Relaxed structures from a DFT study of a free-standing 1.1 nm thick (100) film of Mo (Im-3m); 7 atomic layers, with 10.1 H atoms/nm² adsorbed in an ordered layer on the top face

They can include metastable forms, forms that only their symmetry keeps from distorting, and reference structures, such as a clean host or a free molecule. Many lattices were held, and may come from another functional.

A film (1 H and 7 Mo atoms), relaxed in PBEsol:
8
Lattice="3.1541 0 0 0 3.1541 0 0 0 24.5" pbc="T T F"
Mo 0.017 0.004 7.695
Mo 1.592 1.582 9.05
Mo 0.01 0.005 10.646
Mo 1.584 1.585 12.203
Mo 3.153 0.008 13.74
Mo 1.575 1.588 15.311
Mo 3.131 0.003 16.739
H 1.645 1.628 17.262

A film (1 H and 7 Mo atoms), relaxed in PBEsol:
8
Lattice="3.1541 0 0 0 3.1541 0 0 0 24.5" pbc="T T F"
Mo 3.042 0.074 7.773
Mo 1.462 1.652 9.132
Mo 3.037 0.075 10.725
Mo 1.458 1.652 12.283
Mo 3.033 0.077 13.835
Mo 1.454 1.655 15.383
Mo 3.028 0.079 16.853
H 1.451 0.087 17.886

A film (1 H and 7 Mo atoms), relaxed in r2SCAN:
8
Lattice="3.1541 0 0 0 3.1541 0 0 0 24.5" pbc="T T F"
Mo 0.043 0.013 7.582
Mo 1.62 1.59 8.965
Mo 0.043 0.013 10.58
Mo 1.62 1.59 12.156
Mo 0.043 0.013 13.728
Mo 1.62 1.59 15.297
Mo 0.043 0.013 16.792
H 0.043 1.59 17.837

A film (1 H and 7 Mo atoms), relaxed in PBEsol:
8
Lattice="3.1541 0 0 0 3.1541 0 0 0 24.5" pbc="T T F"
Mo 3.127 0.013 7.67
Mo 1.541 1.59 9.027
Mo 3.114 0.013 10.621
Mo 1.527 1.59 12.179
Mo 3.108 0.013 13.715
Mo 1.513 1.59 15.288
Mo 3.138 0.013 16.705
H 1.16 1.59 17.247

A film (1 H and 7 Mo atoms), relaxed in r2SCAN:
8
Lattice="3.1541 0 0 0 3.1541 0 0 0 24.5" pbc="T T F"
Mo 3.122 0.013 7.591
Mo 1.532 1.59 8.977
Mo 3.11 0.013 10.59
Mo 1.524 1.59 12.17
Mo 3.11 0.013 13.728
Mo 1.51 1.59 15.328
Mo 3.145 0.013 16.762
H 1.174 1.59 17.308
